Relaxed structures: amorphous SiO2/HfO2 with an oxide layer of 75% Cs and 25% Pa

Each slab has the added oxide between SiO2 below and HfO2 above. Learned potentials melted, quenched and relaxed it. DFT then relaxed only its middle, for up to 12 steps.

A slab (Cs6Hf24O104Pa2Si24), relaxed in r2SCAN:
160
Lattice="10.5 0 0 0 10.5 0 0 0 30" pbc="T T F"
O 2.196 9.582 5.051
O 3.457 1.497 5.191
O 4.907 9.695 5.21
O 2.229 6.995 5.337
O 3.56 4.339 5.434
O 10.252 8.343 5.567
Si 3.481 10.419 5.622
Si 1.383 8.343 5.77
O 7.583 8.795 5.822
Si 3.714 2.834 6.121
Si 2.72 5.62 6.1
O 10.402 2.577 6.331
Si 6.082 9.27 6.287
O 9.355 0.16 6.407
O 1.267 4.969 6.421
Si 9.071 9.065 6.478
O 5.261 2.635 6.641
O 6.335 0.138 7.102
Si 0.986 3.529 7.095
Si 9.438 1.567 7.187
O 2.467 2.821 7.218
O 5.471 8.047 7.15
O 7.912 2.169 7.34
O 3.667 6.087 7.347
O 3.37 10.364 7.262
O 1.453 8.596 7.376
Si 6.341 1.71 7.457
O 9.073 8.654 8.066
Si 4.519 7.212 8.159
Si 2.511 9.425 8.28
O 0.241 3.894 8.469
O 10.253 1.353 8.581
O 9.43 6.233 8.807
O 3.45 8.221 8.87
O 6.138 1.767 9.098
O 5.352 6.535 9.339
Si 8.953 7.7 9.349
Si 9.669 4.747 9.385
O 1.759 10.228 9.361
O 8.114 4.236 9.66
Si 0.683 0.823 9.796
O 7.415 8.081 9.797
Si 6.411 1.018 10.527
O 1.623 1.904 10.543
Si 6.166 7.338 10.513
O 9.952 7.873 10.598
O 5.411 10.272 10.576
O 7.918 0.476 10.789
O 10.374 0.035 10.909
O 10.345 4.825 10.864
O 5.678 4.071 10.96
Si 7.189 4.611 10.979
O 6.972 6.191 11.319
Cs 2.682 5.996 11.518
O 5.061 8.055 11.472
Si 2.557 1.473 11.84
Si 9.086 0.118 11.851
O 6.13 1.848 11.895
O 3.634 2.673 11.892
O 3.244 10.492 11.851
Si 4.735 9.696 11.968
Si 5.166 3.129 12.238
O 8.141 4.172 12.231
Si 10.073 7.906 12.239
Si 9.627 4.828 12.343
O 8.981 9.154 12.603
O 9.48 6.395 12.793
O 9.359 1.348 12.881
O 0.979 8.054 12.886
O 1.541 1.599 13.113
O 0.004 3.802 13.222
O 5.266 9.784 13.435
Si 0.092 2.187 13.595
O 5.319 3.804 13.637
Cs 6.45 6.841 14.257
Cs 7.072 1.548 15.108
O 10.458 2.036 15.155
Cs 10.339 7.531 15.732
Cs 2.841 0.347 15.796
Cs 3.675 4.407 16.092
O 0.95 5.047 16.112
O 8.498 4.875 16.421
Pa 10.443 3.566 16.856
O 1.796 2.467 17.442
O 5.742 6.228 17.371
O 5.815 3.04 17.502
O 8.946 2.35 17.553
Hf 7.02 4.63 17.635
O 3.815 0.976 19.092
O 3.637 8.706 19.145
O 0.148 3.555 19.233
O 7.551 6.076 19.152
O 3.589 6.193 19.227
Pa 5.479 7.36 19.197
O 7.369 8.64 19.221
O 0.245 1.01 19.317
O 7.212 0.996 19.261
O 3.742 3.489 19.336
O 0.268 6.227 19.253
O 0.258 8.698 19.29
Hf 2.053 2.163 19.409
Hf 5.478 2.216 19.44
O 7.368 3.569 19.389
Hf 8.994 2.08 19.589
Hf 1.959 7.385 19.729
Hf 9.097 7.409 19.739
Hf 3.775 10.094 20.717
Hf 0.274 4.778 20.83
Hf 3.734 4.78 20.814
O 5.557 5.908 20.808
Hf 0.283 10.112 20.788
Hf 7.212 10.078 20.758
Hf 7.337 4.827 20.921
O 2.072 0.665 20.952
O 5.473 0.674 21.005
O 8.973 0.618 21.057
O 1.987 5.954 21.145
O 5.487 8.615 21.109
O 1.958 3.418 21.203
O 5.535 3.41 21.231
O 9.058 5.976 21.174
O 9.035 3.402 21.285
O 9.016 8.642 21.283
O 2.02 8.652 21.267
O 0.261 4.542 22.937
O 3.76 4.541 22.938
O 7.262 4.543 22.937
O 0.261 9.79 22.919
O 3.757 9.789 22.919
O 7.259 9.79 22.921
O 0.262 2.019 23.128
O 3.765 2.016 23.127
O 7.264 2.018 23.129
O 0.261 7.264 23.12
O 3.762 7.264 23.122
O 7.261 7.263 23.121
Hf 2.014 3.133 23.423
Hf 5.513 3.133 23.424
Hf 9.012 3.134 23.423
Hf 2.012 8.381 23.404
Hf 5.512 8.381 23.403
Hf 9.012 8.38 23.404
Hf 0.263 0.544 24.507
Hf 3.763 0.542 24.506
Hf 7.263 0.544 24.508
Hf 0.261 5.8 24.517
Hf 3.761 5.801 24.517
Hf 7.261 5.8 24.518
O 2.013 1.694 24.943
O 5.515 1.693 24.946
O 9.013 1.693 24.945
O 2.01 4.508 24.892
O 5.511 4.509 24.892
O 9.01 4.508 24.893
O 2.01 6.95 24.937
O 9.011 6.95 24.939
O 5.511 6.951 24.939
O 2.013 9.755 24.872
O 5.51 9.755 24.87
O 9.015 9.753 24.872

A slab (Cs6Hf24O104Pa2Si24), relaxed in r2SCAN:
160
Lattice="10.5 0 0 0 10.5 0 0 0 30" pbc="T T F"
O 2.8 1.732 5.045
O 3.78 4.45 5.138
O 2.109 9.531 5.277
O 5.702 6.305 5.393
O 2.849 6.98 5.47
Si 3.501 2.99 5.827
Si 4.111 5.93 5.789
O 8.087 7.658 5.863
Si 2.239 0.499 5.976
Si 1.842 8.138 6.119
O 0.204 7.961 6.176
O 4.866 2.257 6.317
O 8.111 5.045 6.266
Si 7.133 6.383 6.265
O 0.777 1.049 6.402
O 9.102 10.183 6.381
Si 9.228 8.556 6.633
O 8.94 2.442 6.69
Si 9.775 1.052 6.99
O 2.535 3.349 7.092
O 3.264 0.193 7.257
Si 8.142 3.76 7.291
O 4.159 5.885 7.413
O 6.579 3.515 7.569
O 2.259 8.384 7.688
Si 5.511 2.351 7.792
O 6.653 6.576 7.807
O 4.837 8.443 7.821
O 8.918 8.432 8.223
Si 3.508 9.333 8.151
Si 5.133 6.892 8.256
O 6.283 1.079 8.437
O 9.939 0.973 8.61
Si 2.794 3.078 8.661
O 8.663 4.085 8.802
O 4.367 2.756 8.86
O 1.95 1.722 8.959
Cs 0.52 6.302 9.129
Si 0.538 1.447 9.709
O 2.266 4.145 9.75
Si 8.364 8.794 9.704
O 3.617 9.697 9.712
O 4.768 6.564 9.779
Si 6.84 0.985 9.964
O 7.966 10.33 9.978
O 7.021 7.99 10.106
Si 7.828 3.925 10.242
O 6.372 4.596 10.232
O 0.164 2.856 10.41
O 7.578 2.321 10.456
O 9.55 8.29 10.683
O 0.85 0.396 10.899
O 5.551 0.675 10.892
Si 5.194 5.475 10.999
Si 1.463 3.635 11.119
Si 4.361 10.083 11.122
O 8.742 4.562 11.368
O 4.009 4.821 11.741
Si 6.494 7.937 11.666
O 5.151 8.842 11.802
O 0.801 4.848 11.924
O 2.175 2.463 11.974
O 6.099 6.438 12.045
O 3.2 0.076 12.118
Si 1.781 0.886 12.182
Si 9.368 8.065 12.306
Si 9.761 4.923 12.605
O 7.772 8.46 12.56
O 9.565 6.547 12.738
O 10.496 8.941 12.982
O 0.958 0.72 13.545
Cs 7.584 0.996 13.919
O 9.56 4.169 13.948
Cs 3.771 7.221 14.297
Si 0.454 9.811 14.329
O 1.786 9.239 14.997
O 5.735 9.254 15.156
O 9.618 9.918 15.204
Cs 7.845 6.505 15.344
Cs 0.912 3.592 16.086
O 7.584 0.392 16.786
O 0.597 0.627 17.118
Pa 5.807 9.702 17.054
O 3.803 0.655 17.17
O 3.923 8.313 17.249
Pa 2.152 9.711 17.216
O 7.637 8.349 17.339
O 0.422 8.399 17.342
Hf 9.264 9.889 17.342
Cs 7.277 3.019 17.669
O 9.766 3.486 18.755
O 2.215 3.083 18.908
O 9.389 0.679 18.991
O 5.638 0.766 18.989
O 2.279 6.016 18.992
O 5.81 6.102 19.035
O 9.221 6.16 19.043
O 5.764 8.649 19.093
O 2.174 0.551 19.205
Hf 3.86 1.751 19.221
O 2.244 8.498 19.157
O 9.258 8.682 19.161
Hf 0.472 2.046 19.406
Hf 0.447 7.393 19.393
Hf 4.035 7.382 19.363
Hf 7.535 7.447 19.377
O 4.375 3.549 20.088
O 7.496 3.737 20.366
Hf 9.324 4.632 20.445
Hf 2.3 4.66 20.441
Hf 5.892 4.83 20.657
Hf 5.852 10.087 20.671
Hf 9.172 10.074 20.699
Hf 2.216 9.794 20.784
O 0.582 3.499 20.872
O 0.469 8.751 20.914
O 4.039 8.791 20.852
O 7.483 8.812 20.871
O 0.564 6.029 20.968
O 3.976 6.027 21.027
O 0.463 0.825 21.114
O 3.971 0.879 21.054
O 7.513 6.186 21.088
O 7.502 0.783 21.155
O 2.263 4.939 22.756
O 5.763 4.937 22.758
O 9.263 4.939 22.759
O 2.264 10.187 22.757
O 5.763 10.188 22.757
O 9.262 10.189 22.756
O 2.263 2.214 22.952
O 5.764 2.215 22.954
O 9.263 2.216 22.953
O 2.263 7.465 22.954
O 5.765 7.464 22.954
O 9.264 7.467 22.95
Hf 0.512 1.103 23.238
Hf 4.013 1.102 23.241
Hf 7.512 1.103 23.241
Hf 0.513 6.353 23.241
Hf 4.013 6.353 23.241
Hf 7.514 6.352 23.241
Hf 2.263 3.688 24.34
Hf 5.763 3.69 24.342
Hf 9.264 3.688 24.342
Hf 2.264 8.938 24.341
Hf 5.765 8.937 24.341
Hf 9.264 8.938 24.339
O 0.516 4.983 24.714
O 4.009 4.983 24.714
O 7.51 4.984 24.716
O 0.511 10.233 24.712
O 4.013 10.232 24.714
O 7.512 10.233 24.714
O 0.512 2.542 24.764
O 4.013 2.542 24.765
O 7.514 2.544 24.766
O 0.512 7.792 24.766
O 4.014 7.792 24.766
O 7.516 7.792 24.766

A slab (Cs6Hf24O104Pa2Si24), relaxed in r2SCAN:
160
Lattice="10.5 0 0 0 10.5 0 0 0 31" pbc="T T F"
O 2.996 5.014 5.377
O 5.246 6.572 5.718
O 5.366 3.873 5.778
Si 4.455 5.193 6.08
O 0.257 4.085 6.342
O 7.318 8.254 6.313
Si 1.819 4.564 6.445
O 7.016 1.911 6.517
O 10.146 8.079 6.667
Si 5.887 7.631 6.803
O 3.101 0.407 6.899
Si 5.922 2.995 7.038
O 2.465 3.141 6.966
O 1.563 6.036 7.109
O 4.772 8.794 7.056
Si 8.675 8.676 7.151
O 8.685 10.321 7.199
Si 0.922 7.451 7.548
O 2.119 8.527 7.485
Si 8.118 1.306 7.551
Si 3.167 1.871 7.647
Si 3.418 9.474 7.632
O 9.255 2.443 7.662
O 4.248 5.209 7.738
O 4.739 2.2 7.795
Si 10.026 3.853 7.795
O 6.521 4.073 8.129
O 9.201 5.213 8.196
O 6.17 6.789 8.176
Si 5.619 5.339 8.649
O 8.483 7.932 8.576
O 0.644 3.569 8.949
O 7.323 1.287 8.966
O 0.328 7.123 9.041
O 2.486 1.594 9.102
Si 9.276 6.598 9.095
O 3.622 9.763 9.234
Si 2.855 0.394 10.107
O 5.507 5.339 10.238
Si 7.616 1.172 10.514
O 8.624 6.253 10.499
Si 0.936 3.576 10.607
O 1.54 10.221 10.829
O 8.571 10.387 10.756
O 2.537 3.952 10.907
O 8.296 2.489 11.133
O 3.736 1.002 11.283
O 0.72 2.085 11.298
O 6.272 0.9 11.362
Cs 2.044 7.306 11.408
O 0.07 4.604 11.455
Si 5.836 5.385 11.838
Si 0.938 0.681 12.038
Si 8.397 6.739 12.03
O 9.006 8.233 12.118
O 6.745 6.704 12.218
Si 8.781 9.789 12.247
O 6.818 4.215 12.321
Si 3.014 4.247 12.468
O 4.322 5.291 12.469
Si 7.973 3.112 12.617
O 10.158 0.004 12.762
Si 3.598 1.297 12.877
Si 6.4 0.743 12.98
O 3.627 2.885 13.132
O 9.323 5.992 13.07
O 2.098 0.722 13.209
O 1.735 4.838 13.24
O 7.474 10.024 13.202
O 9.359 3.41 13.326
Si 10.412 4.744 13.38
O 4.892 0.55 13.53
O 7.162 2.041 13.559
O 0 4.9 14.982
Cs 1.338 8.179 15.155
Cs 0.316 1.515 15.697
Cs 5.842 8.636 15.928
O 4.241 0.82 16.435
Cs 4.625 3.898 16.505
O 3.783 6.673 16.617
O 1.59 3.664 17.006
O 10.197 9.563 17.013
Hf 0.014 4.978 17.066
O 8.553 5.301 17.349
O 0.914 6.633 17.355
O 2.544 9.029 17.712
Cs 7.269 1.785 17.977
Hf 3.472 0.302 18.065
O 1.52 1.054 18.238
Pa 2.866 6.878 18.352
O 6.473 7.689 18.406
Hf 1.882 3.026 18.898
Hf 7.608 6.095 18.924
Pa 0.313 9.528 18.866
O 0.068 4.12 19.015
O 6.172 4.634 19.182
O 3.132 4.764 19.163
O 9.316 7.765 19.309
O 5.086 10.342 19.338
O 9.464 0.576 19.432
O 3.637 1.962 19.352
O 1.545 7.859 19.839
O 4.156 7.653 20.022
Hf 6.005 8.602 20.161
O 8.345 4.695 20.433
O 2.481 10.21 20.728
O 7.208 2.101 20.844
O 7.173 7.026 20.82
O 1.696 3.434 20.921
Hf 4.109 0.816 21.036
Hf 6.518 4.023 21.023
Hf 10.226 4.281 21.027
O 7.549 9.591 21.028
Hf 8.68 0.818 21.258
Hf 3.339 4.633 21.294
Hf 8.96 7.858 21.276
Hf 2.856 8.224 21.406
O 2.403 6.243 21.649
O 4.744 2.727 21.698
O 5.142 5.477 21.695
O 10.091 9.535 21.676
O 9.889 2.46 21.762
O 10.104 6.168 21.77
O 4.769 9.458 21.773
O 3.585 0.802 23.396
O 8.836 0.802 23.385
O 3.586 4.28 23.395
O 8.837 4.279 23.387
O 3.599 7.79 23.391
O 8.85 7.79 23.382
O 0.866 0.792 23.592
O 6.114 0.792 23.591
O 0.866 4.285 23.592
O 6.115 4.285 23.591
O 0.877 7.789 23.582
O 6.125 7.79 23.579
Hf 4.998 2.539 23.882
Hf 10.25 2.538 23.875
Hf 5.01 6.038 23.873
Hf 10.262 6.037 23.869
Hf 5.01 9.54 23.875
Hf 10.262 9.539 23.867
Hf 2.34 0.79 24.983
Hf 7.593 0.791 24.974
Hf 2.341 4.285 24.982
Hf 7.593 4.285 24.975
Hf 2.348 7.787 24.976
Hf 7.599 7.788 24.967
O 3.644 6.038 25.346
O 8.894 6.037 25.337
O 3.644 9.541 25.347
O 8.895 9.542 25.336
O 1.192 2.538 25.405
O 3.636 2.541 25.364
O 6.445 2.54 25.404
O 8.886 2.54 25.355
O 1.203 6.041 25.399
O 6.454 6.043 25.395
O 1.202 9.535 25.398
O 6.455 9.537 25.397

A slab (Cs6Hf24O104Pa2Si24), relaxed in r2SCAN:
160
Lattice="10.5 0 0 0 10.5 0 0 0 30" pbc="T T F"
O 10.183 8.895 5.07
O 0.717 1.18 5.293
O 9.416 6.224 5.341
O 10.373 3.712 5.419
O 7.665 4.291 5.691
O 4.187 0.811 5.788
O 5.076 3.48 5.833
Si 9.2 7.764 5.836
Si 0.645 10.102 5.765
O 7.568 8.087 5.89
O 2.205 9.547 5.921
O 2.51 2.918 5.97
Si 9.216 4.729 5.995
Si 0.905 2.618 6.096
O 4.89 8.663 6.243
Si 3.995 2.358 6.362
Si 6.223 4.49 6.438
O 5.842 6.102 6.4
Si 3.746 9.859 6.461
Si 6.169 7.696 6.699
O 10.27 10.38 7.098
O 9.73 7.758 7.371
O 9.373 4.705 7.625
O 0.59 2.769 7.716
O 4.166 2.169 7.982
O 6.368 3.982 7.966
Si 9.988 9.17 8.112
O 3.679 10.112 8.081
O 6.127 0.39 8.263
O 6.428 7.874 8.322
Si 10.389 3.931 8.637
Si 4.596 0.791 8.744
O 0.977 9.071 8.732
O 8.571 9.499 8.789
O 8.452 1.562 9.036
Si 7.552 0.22 9.091
O 1.181 4.779 9.133
O 2.761 6.955 9.142
Si 6.199 4.239 9.544
O 6.81 5.708 9.817
Si 1.788 8.131 9.761
Si 6.499 7.281 9.853
O 9.594 3.682 9.988
O 4.663 4.091 9.96
Si 1.953 5.819 10.069
O 3.991 1.019 10.243
Si 8.531 2.532 10.335
O 7.067 3.195 10.47
O 0.901 7.005 10.606
O 7.221 0.007 10.666
O 7.784 7.898 10.662
O 2.529 9.146 10.751
O 5.283 7.609 10.888
O 1.332 1.883 11.278
O 2.807 5.189 11.277
Si 2.944 1.509 11.433
Si 4.157 4.245 11.528
Si 7.729 9.241 11.578
O 9.143 1.935 11.704
O 3.579 2.814 12.085
O 9.207 9.389 12.191
Si 2.658 9.285 12.349
Si 0.137 2.057 12.45
O 5.331 4.602 12.481
Si 5.384 7.902 12.543
O 3.036 0.347 12.579
Cs 8.335 5.464 12.626
O 6.503 9.164 12.634
O 3.869 8.413 12.939
O 1.252 8.863 13.049
O 0.277 0.703 13.31
Si 10.336 9.653 13.357
O 0.126 3.294 13.475
O 5.908 6.875 13.584
Cs 6.522 1.385 13.839
O 9.748 9.332 14.78
Cs 5.166 4.812 15.225
O 8.83 1.81 15.274
Cs 3.133 1.645 15.445
Hf 10.052 3.324 15.557
Cs 2.627 7.78 15.787
Cs 7.045 7.982 15.927
O 8.433 4.597 16.191
Hf 9.854 0.298 16.283
O 0.65 1.927 16.32
O 1.083 4.71 16.252
O 4.718 9.996 16.497
O 1.03 9.759 16.911
O 8.188 10.144 17.01
O 9.901 3.371 18.119
O 3.237 3.631 18.347
Pa 1.283 4.692 18.288
Pa 8.164 4.787 18.271
Hf 4.73 10.348 18.337
O 2.983 1.038 18.422
O 6.237 3.644 18.357
O 10.041 5.964 18.441
O 3.059 6.19 18.435
O 6.316 6.151 18.406
O 6.47 0.984 18.547
O 8.415 7.9 18.532
O 9.966 0.553 18.645
Hf 1.461 10.178 18.755
Hf 4.724 4.927 18.991
O 3.257 9.021 19.007
Hf 7.964 10 18.96
O 6.064 9.031 19.122
O 0.939 8.536 19.803
Hf 9.938 2.147 19.947
Hf 3.037 2.278 20.045
Hf 6.434 2.295 20.035
O 1.194 3.342 20.002
O 8.232 3.38 19.996
Hf 2.758 7.396 20.047
Hf 6.735 7.435 20.034
Hf 9.775 7.394 20.005
O 1.284 0.903 20.489
O 8.182 0.947 20.507
O 4.679 0.977 20.468
O 4.718 3.568 20.451
O 8.211 6 20.461
O 1.223 6.096 20.453
O 4.704 6.423 20.466
O 8.285 8.727 20.693
O 2.96 2.063 22.147
O 6.459 2.061 22.148
O 9.966 2.065 22.149
O 2.958 7.313 22.145
O 6.463 7.309 22.143
O 9.97 7.315 22.146
O 2.956 4.785 22.344
O 6.459 4.783 22.34
O 9.96 4.786 22.34
O 2.961 10.036 22.347
O 6.46 10.033 22.341
O 9.962 10.036 22.346
Hf 4.709 0.649 22.632
Hf 8.209 0.647 22.633
Hf 1.211 0.651 22.633
Hf 1.209 5.902 22.63
Hf 4.707 5.897 22.626
Hf 8.208 5.898 22.628
Hf 2.956 3.312 23.732
Hf 6.456 3.311 23.732
Hf 9.959 3.314 23.733
Hf 2.96 8.561 23.732
Hf 6.46 8.559 23.73
Hf 9.963 8.563 23.734
O 1.21 2.021 24.105
O 4.708 2.016 24.105
O 8.205 2.016 24.104
O 1.21 7.269 24.106
O 4.711 7.264 24.099
O 8.21 7.266 24.099
O 1.206 4.463 24.159
O 4.708 4.457 24.154
O 8.208 4.458 24.155
O 1.212 9.711 24.162
O 4.712 9.706 24.157
O 8.208 9.708 24.158

A slab (Cs6Hf24O104Pa2Si24), relaxed in r2SCAN:
160
Lattice="10.5 0 0 0 10.5 0 0 0 30" pbc="T T F"
O 1.71 0.561 5.03
O 2.025 3.406 5.158
O 2.77 6.049 5.42
O 9.518 6.581 5.41
O 8.828 3.955 5.469
O 4.935 7.755 5.533
O 2.35 8.626 5.538
O 10.242 9.147 5.504
Si 1.447 2 5.751
O 10.325 1.927 5.874
Si 1.227 9.735 5.873
O 7.623 1.511 5.979
Si 3.375 7.465 5.988
Si 2.111 4.739 6.134
O 7.717 8.217 6.085
Si 8.882 2.516 6.246
Si 9.323 7.994 6.192
Si 9.522 5.212 6.253
Si 6.15 8.318 6.505
O 0.576 4.932 6.632
O 5.924 9.937 6.597
Si 6.875 0.625 7.145
O 2.175 1.933 7.208
O 3.033 4.495 7.429
O 1.116 10.161 7.463
O 8.635 5.38 7.62
O 3.365 7.484 7.614
O 9.944 7.774 7.698
O 8.842 2.826 7.844
O 5.944 7.46 7.884
O 8.086 10.448 7.99
O 5.98 1.523 8.137
Si 1.67 0.915 8.361
Si 8.258 4.146 8.595
Si 4.543 7.228 8.703
O 6.67 3.954 8.819
Si 3.392 4.402 8.997
Si 5.822 2.673 9.255
O 4.288 3.093 9.306
O 4.245 5.744 9.331
Si 9.704 7.922 9.295
O 2.734 0.148 9.366
O 0.835 1.839 9.408
Si 7.878 10.217 9.577
O 8.325 8.67 9.711
O 6.293 10.196 9.887
O 2.101 4.135 9.963
O 0.307 8.891 9.987
O 8.758 3.755 10.105
O 9.695 6.515 10.13
O 4.68 8.124 10.051
O 8.591 0.959 10.361
Si 1.521 2.739 10.607
O 6.485 2.372 10.721
Si 8.13 2.438 10.898
Si 5.436 9.289 10.904
Si 2.79 0.25 11.003
O 2.714 1.847 11.294
O 4.208 10.162 11.537
Si 0.282 9.064 11.626
O 0.486 2.957 11.774
Si 9.716 6.514 11.787
O 1.574 10.022 11.835
O 6.49 8.898 12.062
O 0.444 7.531 12.212
O 9.315 9.515 12.216
O 8.491 2.772 12.432
O 8.319 7.122 12.355
O 9.834 5.094 12.462
Si 9.936 3.505 12.885
Si 7.971 8.668 12.851
Cs 6.774 4.854 14.011
O 10.21 3.354 14.401
O 7.753 8.888 14.375
Cs 5.13 0.554 14.563
Cs 1.885 5.031 15.366
O 2.611 9.92 15.914
O 5.992 3.091 16.259
Cs 10.03 8.674 16.505
O 2.949 2.577 16.564
Cs 9.116 2.834 16.95
Hf 2.395 0.715 17.237
Cs 4.698 8.183 17.16
O 0.41 5.809 17.597
Pa 4.652 3.166 17.705
O 4.244 5.195 17.708
O 0.496 0.656 17.832
O 4.322 0.814 17.914
O 2.405 9.824 19.421
O 2.444 4.441 19.518
O 9.105 4.461 19.529
Pa 0.555 5.722 19.524
O 2.414 1.799 19.608
O 5.9 4.429 19.552
O 5.856 6.969 19.647
O 9.112 7.037 19.619
O 2.502 7.056 19.552
O 5.892 9.763 19.649
O 9.206 9.77 19.604
O 9.207 1.749 19.721
O 5.89 1.834 19.65
Hf 0.478 0.49 19.84
Hf 4.093 5.699 19.882
Hf 4.12 0.451 19.971
Hf 7.56 0.414 20.139
Hf 7.533 5.693 20.087
Hf 2.324 3.115 21.136
Hf 2.341 8.376 21.093
Hf 9.328 8.363 21.149
Hf 5.833 3.131 21.224
Hf 9.309 3.138 21.168
O 0.556 4.228 21.222
Hf 5.811 8.338 21.182
O 0.597 9.476 21.248
O 4.102 4.258 21.36
O 4.065 9.468 21.39
O 7.554 4.279 21.531
O 0.576 6.988 21.509
O 7.574 9.489 21.537
O 0.579 1.736 21.566
O 4.11 1.725 21.617
O 4.098 6.955 21.601
O 7.532 1.729 21.674
O 7.545 6.97 21.657
O 2.318 2.87 23.296
O 5.818 2.877 23.301
O 9.312 2.874 23.29
O 2.326 8.119 23.291
O 5.833 8.126 23.295
O 9.317 8.12 23.286
O 2.325 0.343 23.483
O 5.823 0.347 23.491
O 9.319 0.346 23.48
O 2.323 5.591 23.492
O 5.822 5.598 23.498
O 9.322 5.592 23.488
Hf 0.571 1.459 23.769
Hf 4.073 1.462 23.782
Hf 7.571 1.466 23.775
Hf 0.572 6.705 23.773
Hf 4.073 6.71 23.78
Hf 7.575 6.713 23.777
Hf 2.318 4.12 24.884
Hf 5.82 4.127 24.888
Hf 9.318 4.121 24.88
Hf 2.324 9.373 24.874
Hf 5.828 9.375 24.88
Hf 9.323 9.374 24.87
O 0.563 2.825 25.245
O 0.572 8.077 25.239
O 0.574 0.019 25.295
O 4.073 0.019 25.304
O 7.576 0.025 25.302
O 4.066 2.828 25.258
O 7.571 2.832 25.253
O 0.57 5.268 25.307
O 4.067 5.271 25.312
O 7.572 5.276 25.309
O 4.078 8.078 25.25
O 7.582 8.082 25.252

A slab (Cs6Hf24O104Pa2Si24), relaxed in r2SCAN:
160
Lattice="10.5 0 0 0 10.5 0 0 0 31" pbc="T T F"
O 8.546 9.016 5.468
O 9.991 1.163 5.665
O 8.214 6.169 5.698
O 1.482 3.083 6.094
O 9.409 3.753 6.111
Si 7.879 7.685 6.232
Si 9.007 10.452 6.22
O 6.736 4.058 6.294
O 7.59 0.715 6.437
O 2.165 5.665 6.377
O 6.249 7.796 6.387
Si 10.462 2.546 6.455
Si 8.198 4.75 6.541
O 4.088 3.887 6.715
O 3.49 7.952 6.681
Si 2.477 4.132 6.862
O 5.176 10.099 6.903
Si 4.969 8.501 7.125
Si 5.566 3.624 7.343
Si 2.273 7.023 7.276
O 0.841 7.789 7.325
Si 6.334 0.602 7.455
O 9.816 9.944 7.545
O 5.664 2.043 7.655
O 8.616 7.689 7.67
O 10.492 2.224 8.037
Si 10.016 8.405 8.046
O 8.33 4.993 8.158
O 2.137 4.033 8.447
O 5.89 4.426 8.742
O 4.992 8.235 8.714
O 6.987 0.029 8.82
O 2.608 6.528 8.8
Si 7.31 4.896 9.422
Si 10.469 1.708 9.538
Si 2.363 5.168 9.603
O 3.139 9.757 9.611
O 10.11 8.419 9.666
O 8.996 1.266 9.902
O 1.069 0.611 9.99
Si 4.32 8.728 10.082
Si 7.661 0.447 10.203
O 7.003 6.269 10.213
O 3.305 1.996 10.283
O 0.305 2.968 10.427
Si 2.602 0.527 10.461
O 8.004 3.927 10.544
O 3.62 4.627 10.469
O 1.136 5.325 10.687
O 6.599 1.462 10.876
O 5.235 9.718 11.031
O 8.123 9.671 11.05
O 3.895 7.58 11.15
Si 9.525 8.756 11.177
Si 3.499 3.258 11.312
Si 0.724 3.997 11.537
Si 7.379 6.648 11.751
O 8.8 7.39 11.768
O 3.029 0.236 12.047
O 4.867 3.078 12.156
O 2.112 3.41 12.236
Si 8.292 3.991 12.161
Si 6.138 2.069 12.279
O 0 9.328 12.258
Si 4.538 10.189 12.425
O 9.908 4.058 12.502
O 6.154 7.404 12.459
O 7.613 5.341 12.686
Si 4.516 7.386 12.701
O 7.461 2.784 12.879
O 5.51 0.804 13.136
O 4.372 8.933 13.417
O 3.841 6.337 13.619
Cs 0.815 0.982 14.051
Cs 7.965 9.165 14.206
Cs 1.536 7.716 14.747
O 8.542 1.322 15.067
Cs 5.077 0.266 16.174
O 9.38 4.025 16.294
Cs 3.494 3.585 16.683
O 8.275 7.211 16.687
O 2.351 10.392 16.673
Pa 8.809 1.902 16.865
O 10.114 10.281 16.939
O 6.789 2.86 17.225
Hf 9.242 5.548 17.439
Cs 5.529 6.725 17.612
O 0.219 6.997 17.561
O 7.517 10.336 17.601
Hf 8.915 8.835 17.703
O 0.645 2.259 17.795
Pa 1.405 0.045 18.357
O 4.876 9.229 18.819
O 7.907 5.026 18.932
O 2.858 1.688 19.046
O 8.451 1.98 19.032
O 10.442 4.853 19.029
O 2.357 8.403 19.054
Hf 6.702 3.273 19.155
O 2.432 5.064 19.162
Hf 1.214 6.757 19.338
O 7.627 8.393 19.28
O 10.173 9.009 19.323
Hf 1.241 3.17 19.536
O 5.031 4.224 19.505
Hf 6.449 10.133 19.514
O 5.68 1.559 19.634
O 0.446 1.126 20.084
O 4.88 6.852 20.469
Hf 3.84 8.557 20.565
Hf 9.057 5.044 20.708
Hf 3.807 5.219 20.712
O 10.264 6.758 20.728
Hf 3.908 1.323 20.753
Hf 9.224 1.663 20.833
Hf 8.925 8.324 20.803
O 10.346 3.392 21.032
O 7.743 3.323 21.14
O 5.182 10.1 21.14
O 2.63 10.304 21.12
O 8.075 10.328 21.101
O 2.752 3.206 21.159
O 2.433 6.805 21.184
O 7.844 6.672 21.291
O 3.738 1.52 22.854
O 8.991 1.522 22.863
O 3.737 5.024 22.855
O 8.987 5.025 22.863
O 3.739 8.522 22.854
O 8.99 8.521 22.861
O 1.211 1.527 23.053
O 6.463 1.529 23.053
O 1.209 5.026 23.051
O 6.462 5.028 23.054
O 1.212 8.526 23.052
O 6.463 8.528 23.055
Hf 2.325 3.278 23.338
Hf 7.577 3.278 23.345
Hf 2.326 6.777 23.339
Hf 7.577 6.777 23.347
Hf 2.327 10.276 23.339
Hf 7.578 10.278 23.346
Hf 4.99 1.526 24.439
Hf 10.242 1.526 24.446
Hf 4.99 5.026 24.44
Hf 10.242 5.026 24.445
Hf 4.99 8.527 24.44
Hf 10.242 8.526 24.445
O 3.695 3.275 24.809
O 8.947 3.278 24.818
O 3.697 6.778 24.81
O 8.948 6.778 24.821
O 3.697 10.274 24.812
O 8.949 10.274 24.82
O 0.888 3.277 24.866
O 6.136 3.277 24.867
O 0.89 6.775 24.865
O 6.137 6.776 24.868
O 0.889 10.278 24.865
O 6.137 10.279 24.867
